Relaxed structures: R-3 Ba2BiSbO6(01-12) on P63/mmc AgAlO2(10-10)

2 cells of Ba2BiSbO6(01-12) on 2 of AgAlO2(10-10), with [01-1-1] along [1-210]; the film is strained by +0.8% and −4.6% in the plane and +1.5% along its normal. The learned potential PET-MAD placed the film on the substrate, for up to three pairs of terminations. DFT then relaxed up to 6 Å on each side of the interface, with the rest of the substrate held and the rest of the film rigid, and the same atoms of each slab alone.

The interface (32 Ag, 32 Al, 20 Ba, 10 Bi, 124 O and 10 Sb atoms), relaxed in r2SCAN+rVV10:
228
Lattice="5.7384 0 0 0 12.2236 0 0 0 56" pbc="T T F"
Ag 0.002 3.053 6.773
Ag 2.872 3.053 6.773
O 2.868 0.948 6.954
O 5.737 0.948 6.954
O 2.867 5.158 6.954
O 5.737 5.158 6.954
Al 1.434 0.211 7.791
Al 4.303 0.211 7.791
Al 1.434 5.895 7.79
Al 4.303 5.895 7.79
O 2.868 7.041 8.493
O 5.737 7.041 8.493
Ag 0.001 9.167 8.494
Ag 2.87 9.167 8.494
O 2.868 11.29 8.494
O 5.737 11.29 8.494
Ag 1.435 3.055 9.37
Ag 4.304 3.055 9.37
O 1.435 0.957 9.479
O 4.304 0.957 9.479
O 1.434 5.152 9.479
O 4.303 5.152 9.479
Al 0 6.134 10.243
Al 2.869 6.134 10.243
Al 0 12.2 10.243
Al 2.869 12.2 10.243
Ag 1.436 9.167 11.03
Ag 4.305 9.167 11.03
O 1.435 7.079 11.059
O 4.304 7.079 11.059
O 1.434 11.254 11.059
O 4.303 11.254 11.059
O 0 0.942 11.9
O 2.869 0.942 11.9
Ag 0.001 3.056 11.876
Ag 2.87 3.056 11.876
O 0 5.169 11.9
O 2.869 5.169 11.9
Al 1.435 0 12.722
Al 4.304 0 12.722
Al 1.435 6.112 12.722
Al 4.304 6.112 12.722
O 0 7.065 13.55
O 2.869 7.065 13.55
Ag 0 9.168 13.55
Ag 2.869 9.168 13.55
O 0 11.27 13.55
O 2.869 11.27 13.55
O 1.435 0.954 14.378
O 4.304 0.954 14.378
Ag 1.435 3.056 14.378
Ag 4.304 3.056 14.378
O 1.435 5.158 14.378
O 4.304 5.158 14.378
Al 0 0 15.206
Al 2.869 0 15.206
Al 0 6.112 15.206
Al 2.869 6.112 15.206
O 1.435 7.065 16.035
O 4.304 7.065 16.035
Ag 1.435 9.168 16.035
Ag 4.304 9.168 16.035
O 1.435 11.27 16.035
O 4.304 11.27 16.035
O 0 0.954 16.863
O 2.869 0.954 16.863
Ag 0 3.056 16.863
Ag 2.869 3.056 16.863
O 0 5.158 16.863
O 2.869 5.158 16.863
Al 1.435 0 17.691
Al 4.304 0 17.691
Al 1.435 6.112 17.691
Al 4.304 6.112 17.691
O 0 7.065 18.519
O 2.869 7.065 18.519
Ag 0 9.168 18.519
Ag 2.869 9.168 18.519
O 0 11.27 18.519
O 2.869 11.27 18.519
O 1.435 0.954 19.348
O 4.304 0.954 19.348
Ag 1.435 3.056 19.348
Ag 4.304 3.056 19.348
O 1.435 5.158 19.348
O 4.304 5.158 19.348
Al 0 0 20.176
Al 2.869 0 20.176
Al 0 6.112 20.176
Al 2.869 6.112 20.176
O 1.433 7.059 21.007
O 4.306 7.059 21.007
O 1.433 11.274 21.006
O 4.306 11.274 21.006
Ag 1.431 9.167 21.062
Ag 4.308 9.167 21.062
O 0 0.957 21.84
O 2.869 0.956 21.841
O 0 5.15 21.836
O 2.869 5.15 21.837
Ag 0 3.054 21.877
Ag 2.869 3.053 21.874
Al 1.428 0.017 22.645
Al 4.309 0.016 22.645
Al 1.429 6.088 22.642
Al 4.309 6.088 22.642
O 2.869 7.08 23.434
O 2.869 11.247 23.435
O 0 7.07 23.465
O 0 11.255 23.466
Ag 2.869 9.163 23.63
Ag 0 9.162 23.683
O 1.436 5.149 24.347
O 4.302 5.149 24.348
O 1.436 0.949 24.354
O 4.302 0.949 24.354
Ag 1.439 3.049 24.422
Ag 4.299 3.049 24.421
Al 2.869 6.258 25.047
Al 0 6.26 25.114
Al 2.869 12.064 25.051
Al 5.737 12.062 25.118
O 1.449 6.907 26.019
O 4.288 6.907 26.019
O 1.45 11.413 26.023
O 4.286 11.412 26.023
Ag 1.426 9.174 26.389
Ag 4.308 9.174 26.39
O 2.865 8.965 28.183
Ba 2.86 0.033 28.347
O 2.854 2.614 28.253
Ba 2.861 6.27 28.368
Bi 5.715 0.068 30.142
Sb 2.845 3.034 30.13
O 4.208 4.49 30.102
O 1.549 4.558 30.063
Bi 5.718 6.074 30.113
Sb 2.843 9.196 30.144
O 4.21 10.619 30.135
O 1.531 10.675 30.096
O 1.501 7.731 30.338
O 4.149 7.7 30.382
O 1.49 1.602 30.537
O 4.158 1.567 30.559
O 2.811 3.355 32.15
Ba 5.712 9.186 32.118
Ba 5.712 3.098 32.183
O 2.803 9.375 32.151
O 5.729 5.906 32.271
Ba 2.857 6.114 32.268
O 5.725 11.973 32.29
Ba 2.852 12.194 32.297
O 4.515 1.604 34.132
O 4.515 7.716 34.132
O 1.512 1.222 34.237
O 1.512 7.334 34.237
Sb 5.685 0.034 34.382
Bi 2.817 3.09 34.382
Sb 5.685 6.145 34.382
Bi 2.817 9.202 34.382
O 4.122 4.955 34.531
O 4.122 11.066 34.531
O 1.117 4.573 34.627
O 1.117 10.685 34.627
O 5.647 0.324 36.381
O 5.647 6.436 36.381
Ba 2.78 0.053 36.527
Ba 2.78 6.165 36.527
Ba 5.672 3.074 36.573
Ba 5.672 9.186 36.573
O 2.806 2.803 36.718
O 2.806 8.915 36.718
O 1.596 4.66 38.467
O 1.596 10.772 38.467
O 4.332 4.278 38.573
O 4.332 10.39 38.573
Bi 5.637 0.034 38.717
Sb 2.767 3.09 38.717
Bi 5.637 6.146 38.717
Sb 2.767 9.201 38.717
O 1.204 1.899 38.867
O 1.204 8.011 38.867
O 3.937 1.518 38.963
O 3.937 7.629 38.963
O 2.728 3.38 40.717
O 2.728 9.492 40.717
Ba 2.754 0.019 40.908
Ba 5.6 3.109 40.862
Ba 2.754 6.13 40.908
Ba 5.6 9.22 40.862
O 5.626 5.859 41.053
O 5.626 11.971 41.053
O 4.416 1.604 42.803
O 4.416 7.716 42.803
O 1.413 1.222 42.908
O 1.413 7.334 42.908
Sb 5.587 0.034 43.053
Bi 2.718 3.09 43.053
Sb 5.587 6.145 43.053
Bi 2.718 9.202 43.053
O 4.024 4.955 43.202
O 4.024 11.066 43.202
O 1.018 4.573 43.298
O 1.018 10.685 43.298
O 5.543 0.323 45.133
O 5.543 6.434 45.133
Ba 2.679 0.086 45.157
Ba 2.679 6.198 45.157
O 2.72 2.845 45.297
Ba 5.561 3.093 45.28
O 2.72 8.957 45.297
Ba 5.561 9.204 45.28
O 1.383 4.61 46.952
O 4.034 4.574 46.974
O 1.383 10.722 46.952
O 4.034 10.685 46.974
Bi 5.558 0.046 47.302
O 1.325 1.659 47.338
Sb 2.688 3.107 47.318
Bi 5.558 6.158 47.302
O 1.325 7.771 47.338
Sb 2.688 9.219 47.318
O 3.976 1.585 47.372
O 3.976 7.697 47.372
Ba 2.686 5.986 49.074
Ba 2.686 12.098 49.074
O 2.679 3.502 49.201
O 2.679 9.613 49.201

The strained slab of R-3 Ba2BiSbO6(01-12) alone (20 Ba, 10 Bi, 60 O and 10 Sb atoms), relaxed in r2SCAN+rVV10:
100
Lattice="5.7384 0 0 0 12.2236 0 0 0 34.56" pbc="T T F"
O 2.857 2.668 6.813
O 2.858 8.755 6.819
Ba 2.866 0.179 6.937
Ba 2.864 6.269 6.939
O 1.56 4.598 8.623
O 1.565 10.71 8.611
Bi 5.716 0.015 8.698
Sb 2.844 3.067 8.689
O 4.21 4.513 8.67
Bi 5.715 6.136 8.701
Sb 2.844 9.175 8.69
O 4.213 10.619 8.662
O 1.492 1.599 9.019
O 1.491 7.713 9.035
O 4.145 1.557 9.053
O 4.144 7.668 9.068
Ba 5.709 3.08 10.713
O 2.801 3.317 10.705
Ba 5.709 9.194 10.72
O 2.801 9.441 10.705
O 5.727 11.981 10.848
Ba 2.852 12.208 10.849
O 5.726 5.867 10.85
Ba 2.85 6.091 10.852
O 4.511 1.6 12.696
O 4.511 7.712 12.696
O 1.508 1.218 12.802
O 1.508 7.33 12.802
Sb 5.682 0.03 12.946
Bi 2.813 3.086 12.946
Sb 5.682 6.141 12.946
Bi 2.813 9.198 12.946
O 4.119 4.951 13.095
O 4.119 11.063 13.095
O 1.113 4.569 13.192
O 1.113 10.681 13.192
O 5.643 0.32 14.946
O 5.643 6.432 14.946
Ba 2.776 0.049 15.091
Ba 5.669 3.071 15.137
Ba 2.776 6.161 15.091
Ba 5.669 9.182 15.137
O 2.802 2.8 15.282
O 2.802 8.911 15.282
O 1.593 4.656 17.032
O 1.593 10.768 17.032
O 4.328 4.274 17.137
O 4.328 10.386 17.137
Bi 5.633 0.03 17.281
Sb 2.763 3.086 17.282
Bi 5.633 6.142 17.281
Sb 2.763 9.197 17.282
O 1.2 1.895 17.431
O 1.2 8.007 17.431
O 3.933 1.514 17.527
O 3.933 7.625 17.527
O 2.725 3.376 19.281
O 2.725 9.488 19.281
Ba 5.596 3.105 19.427
Ba 5.596 9.217 19.427
Ba 2.75 0.015 19.473
Ba 2.75 6.126 19.473
O 5.622 5.855 19.618
O 5.622 11.967 19.618
O 4.413 1.6 21.367
O 4.413 7.712 21.367
O 1.409 1.218 21.473
O 1.409 7.33 21.473
Sb 5.583 0.03 21.617
Bi 2.715 3.086 21.617
Sb 5.583 6.141 21.617
Bi 2.715 9.198 21.617
O 4.02 4.951 21.767
O 4.02 11.063 21.767
O 1.014 4.569 21.863
O 1.014 10.681 21.863
Ba 2.675 0.083 23.722
O 5.539 0.319 23.698
Ba 2.675 6.194 23.722
O 5.539 6.431 23.698
Ba 5.558 3.089 23.844
Ba 5.558 9.2 23.844
O 2.716 2.842 23.861
O 2.716 8.953 23.861
O 1.379 4.606 25.516
O 4.03 4.57 25.538
O 1.379 10.718 25.516
O 4.03 10.681 25.538
Bi 5.554 0.042 25.866
O 3.973 1.581 25.936
O 1.322 1.655 25.902
Sb 2.685 3.103 25.882
Bi 5.554 6.154 25.866
O 3.973 7.693 25.936
O 1.322 7.767 25.902
Sb 2.685 9.215 25.882
Ba 2.682 5.982 27.638
Ba 2.682 12.094 27.638
O 2.676 3.498 27.765
O 2.676 9.61 27.765

The interface (32 Ag, 32 Al, 20 Ba, 10 Bi, 124 O and 10 Sb atoms), relaxed in r2SCAN+rVV10:
228
Lattice="5.7384 0 0 0 12.2236 0 0 0 56" pbc="T T F"
Ag 0.002 3.053 6.796
Ag 2.872 3.053 6.796
O 2.868 0.948 6.977
O 5.737 0.948 6.977
O 2.867 5.158 6.977
O 5.737 5.158 6.977
Al 1.434 0.211 7.814
Al 4.303 0.211 7.814
Al 1.434 5.895 7.813
Al 4.303 5.895 7.813
O 2.868 7.041 8.516
O 5.737 7.041 8.516
Ag 0.001 9.167 8.517
Ag 2.87 9.167 8.517
O 2.868 11.29 8.517
O 5.737 11.29 8.517
Ag 1.435 3.055 9.393
Ag 4.304 3.055 9.393
O 1.435 0.957 9.502
O 4.304 0.957 9.502
O 1.434 5.152 9.502
O 4.303 5.152 9.502
Al 0 6.134 10.266
Al 2.869 6.134 10.266
Al 0 12.2 10.266
Al 2.869 12.2 10.266
O 1.435 7.079 11.082
O 4.304 7.079 11.082
Ag 1.436 9.167 11.053
Ag 4.305 9.167 11.053
O 1.434 11.254 11.082
O 4.303 11.254 11.082
O 0 0.942 11.923
O 2.869 0.942 11.923
Ag 0.001 3.056 11.899
Ag 2.87 3.056 11.899
O 0 5.169 11.923
O 2.869 5.169 11.923
Al 1.435 0 12.744
Al 4.304 0 12.744
Al 1.435 6.112 12.744
Al 4.304 6.112 12.744
O 0 7.065 13.573
O 2.869 7.065 13.573
Ag 0 9.168 13.573
Ag 2.869 9.168 13.573
O 0 11.27 13.573
O 2.869 11.27 13.573
O 1.435 0.954 14.401
O 4.304 0.954 14.401
Ag 1.435 3.056 14.401
Ag 4.304 3.056 14.401
O 1.435 5.158 14.401
O 4.304 5.158 14.401
Al 0 0 15.229
Al 2.869 0 15.229
Al 0 6.112 15.229
Al 2.869 6.112 15.229
O 1.435 7.065 16.057
O 4.304 7.065 16.057
Ag 1.435 9.168 16.057
Ag 4.304 9.168 16.057
O 1.435 11.27 16.057
O 4.304 11.27 16.057
O 0 0.954 16.886
O 2.869 0.954 16.886
Ag 0 3.056 16.886
Ag 2.869 3.056 16.886
O 0 5.158 16.886
O 2.869 5.158 16.886
Al 1.435 0 17.714
Al 4.304 0 17.714
Al 1.435 6.112 17.714
Al 4.304 6.112 17.714
O 0 7.065 18.542
O 2.869 7.065 18.542
Ag 0 9.168 18.542
Ag 2.869 9.168 18.542
O 0 11.27 18.542
O 2.869 11.27 18.542
O 1.435 0.954 19.37
O 4.304 0.954 19.37
Ag 1.435 3.056 19.37
Ag 4.304 3.056 19.37
O 1.435 5.158 19.37
O 4.304 5.158 19.37
Al 0 0 20.199
Al 2.869 0 20.199
Al 0 6.112 20.199
Al 2.869 6.112 20.199
O 1.438 7.049 21.04
O 4.299 7.05 21.04
O 1.438 11.274 21.016
O 4.302 11.275 21.016
Ag 1.434 9.162 21.061
Ag 4.305 9.163 21.06
O 0.003 0.965 21.86
O 2.87 0.959 21.864
Ag 2.87 3.05 21.902
Ag 0.001 3.054 21.9
O 2.869 5.14 21.877
O 5.737 5.142 21.878
Al 1.443 0.009 22.659
Al 4.3 0.012 22.659
Al 1.443 6.077 22.696
Al 4.294 6.078 22.695
O 0.003 11.247 23.404
O 2.873 11.237 23.45
O 2.867 7.036 23.529
O 5.738 7.068 23.455
Ag 2.871 9.135 23.588
Ag 5.734 9.161 23.613
O 1.443 0.923 24.405
O 4.303 0.927 24.395
O 1.424 5.142 24.441
O 4.312 5.144 24.443
Ag 1.436 3.034 24.455
Ag 4.305 3.036 24.456
Al 0.005 12.021 25.042
Al 5.733 6.316 25.098
Al 2.877 11.984 25.132
Al 2.87 6.226 25.235
O 1.401 11.254 25.92
O 4.352 11.273 25.929
O 1.402 6.97 26.042
O 4.33 6.988 26.03
Ag 1.476 9.095 26.223
Ag 4.229 9.114 26.285
O 2.924 4.689 28.098
Ba 0.06 4.952 28.226
O 2.927 10.422 28.288
Ba 0.047 10.941 28.395
O 1.519 0.088 30.018
Bi 0.032 1.801 30.015
Sb 2.909 4.838 30.037
O 1.495 6.244 30.046
O 4.348 0.035 30.082
O 4.392 6.164 30.092
Bi 0.031 7.935 30.086
Sb 2.906 10.879 30.176
O 4.301 3.43 30.321
O 1.443 3.495 30.271
O 4.304 9.529 30.608
O 1.455 9.571 30.569
Ba 2.914 1.823 32.121
O 2.873 5.017 32.071
O 2.868 11.301 32.144
O 0.05 1.611 32.194
Ba 0.041 4.856 32.173
O 0.043 7.611 32.243
Ba 2.905 7.828 32.184
Ba 0.035 11.046 32.262
O 4.571 3.375 34.081
O 4.571 9.486 34.081
O 1.567 2.993 34.187
O 1.567 9.104 34.187
Sb 0.003 1.804 34.331
Bi 2.872 4.861 34.331
Sb 0.003 7.916 34.331
Bi 2.872 10.972 34.331
O 4.178 0.613 34.48
O 4.178 6.725 34.48
O 1.172 0.232 34.576
O 1.172 6.344 34.576
O 5.702 2.094 36.331
O 5.702 8.206 36.331
Ba 2.835 1.823 36.476
Ba 5.728 4.845 36.522
Ba 2.835 7.935 36.476
Ba 5.728 10.957 36.522
O 2.861 4.574 36.667
O 2.861 10.686 36.667
O 1.652 0.319 38.417
O 1.652 6.431 38.417
O 4.387 6.048 38.522
O 4.387 12.16 38.522
Bi 5.692 1.805 38.666
Sb 2.822 4.86 38.667
Bi 5.692 7.917 38.666
Sb 2.822 10.972 38.667
O 1.259 3.669 38.816
O 1.259 9.781 38.816
O 3.992 3.288 38.912
O 3.992 9.4 38.912
O 2.784 5.15 40.666
O 2.784 11.262 40.666
Ba 5.655 4.879 40.812
Ba 5.655 10.991 40.812
Ba 2.809 1.789 40.858
Ba 2.809 7.901 40.858
O 5.681 1.518 41.003
O 5.681 7.63 41.003
O 4.472 3.375 42.752
O 4.472 9.486 42.752
O 1.469 2.993 42.858
O 1.469 9.104 42.858
Sb 5.642 1.804 43.002
Bi 2.774 4.861 43.002
Sb 5.642 7.916 43.002
Bi 2.774 10.972 43.002
O 1.074 0.232 43.248
O 4.079 0.613 43.151
O 1.074 6.344 43.248
O 4.079 6.725 43.151
O 5.592 2.067 45.09
Ba 5.605 4.831 45.12
O 5.592 8.179 45.09
Ba 5.605 10.943 45.12
Ba 2.732 1.823 45.188
O 2.779 4.597 45.23
Ba 2.732 7.934 45.188
O 2.779 10.709 45.23
O 4.188 0.127 46.944
O 1.335 0.165 46.895
O 4.188 6.239 46.944
O 1.335 6.277 46.895
O 1.262 3.556 47.244
Sb 2.739 4.896 47.241
O 1.262 9.668 47.244
Sb 2.739 11.008 47.241
Bi 5.613 1.837 47.271
O 4.167 3.506 47.306
Bi 5.613 7.948 47.271
O 4.167 9.617 47.306
Ba 5.613 4.979 49.024
Ba 5.613 11.091 49.024
O 2.695 5.104 49.153
O 2.695 11.216 49.153

The strained slab of R-3 Ba2BiSbO6(01-12) alone (20 Ba, 10 Bi, 60 O and 10 Sb atoms), relaxed in r2SCAN+rVV10:
100
Lattice="5.7384 0 0 0 12.2236 0 0 0 34.56" pbc="T T F"
O 2.965 4.623 6.805
O 2.948 10.734 6.805
Ba 0.035 4.746 6.931
Ba 0.043 10.858 6.932
O 1.485 6.215 8.644
O 4.397 0.036 8.718
O 1.485 0.105 8.65
Bi 0.032 1.765 8.668
Sb 2.909 4.818 8.716
O 4.396 6.149 8.723
Bi 0.032 7.876 8.668
Sb 2.909 10.93 8.716
O 1.453 3.478 8.989
O 4.306 9.539 9.045
O 1.453 9.59 8.993
O 4.306 3.427 9.05
O 2.864 5.102 10.719
O 2.869 11.213 10.719
O 0.05 1.554 10.84
Ba 2.912 1.781 10.765
Ba 0.042 4.877 10.828
O 0.051 7.666 10.839
Ba 2.912 7.893 10.765
Ba 0.042 10.989 10.827
O 4.57 3.373 12.695
O 4.57 9.485 12.695
O 1.567 2.991 12.8
O 1.567 9.102 12.8
Sb 0.002 1.802 12.945
Bi 2.872 4.859 12.944
Sb 0.002 7.914 12.945
Bi 2.872 10.971 12.944
O 4.177 0.612 13.094
O 4.177 6.723 13.094
O 1.172 0.23 13.19
O 1.172 6.342 13.19
O 5.702 2.093 14.944
O 5.702 8.204 14.944
Ba 2.835 1.821 15.09
Ba 5.727 4.843 15.136
Ba 2.835 7.933 15.09
Ba 5.727 10.955 15.136
O 2.861 4.572 15.281
O 2.861 10.684 15.281
O 1.651 0.317 17.03
O 1.651 6.429 17.03
O 4.386 6.047 17.136
O 4.386 12.158 17.136
Bi 5.692 1.803 17.28
Sb 2.822 4.858 17.28
Bi 5.692 7.915 17.28
Sb 2.822 10.97 17.28
O 1.259 3.667 17.429
O 1.259 9.779 17.429
O 3.991 3.286 17.526
O 3.991 9.398 17.526
O 2.783 5.149 19.28
O 2.783 11.26 19.28
Ba 5.654 4.877 19.425
Ba 5.654 10.989 19.425
Ba 2.809 1.787 19.471
Ba 2.809 7.899 19.471
O 5.681 1.516 19.616
O 5.681 7.628 19.616
O 4.471 3.373 21.366
O 4.471 9.485 21.366
O 1.468 2.991 21.471
O 1.468 9.102 21.471
Sb 5.641 1.802 21.616
Bi 2.773 4.859 21.616
Sb 5.641 7.914 21.616
Bi 2.773 10.971 21.616
O 4.079 0.612 21.765
O 4.079 6.723 21.765
O 1.073 0.23 21.861
O 1.073 6.342 21.861
O 5.591 2.066 23.704
Ba 5.604 4.829 23.734
O 5.591 8.178 23.704
Ba 5.604 10.941 23.734
Ba 2.731 1.821 23.801
O 2.778 4.595 23.844
Ba 2.731 7.933 23.801
O 2.778 10.707 23.844
O 1.335 0.163 25.509
O 1.335 6.275 25.509
O 4.188 0.125 25.557
O 4.188 6.237 25.557
Bi 5.612 1.835 25.885
O 4.167 3.504 25.919
O 1.262 3.554 25.858
Sb 2.738 4.895 25.855
Bi 5.612 7.947 25.885
O 4.167 9.616 25.919
O 1.262 9.666 25.858
Sb 2.738 11.006 25.855
Ba 5.612 4.977 27.637
Ba 5.612 11.089 27.637
O 2.694 5.102 27.766
O 2.694 11.214 27.766
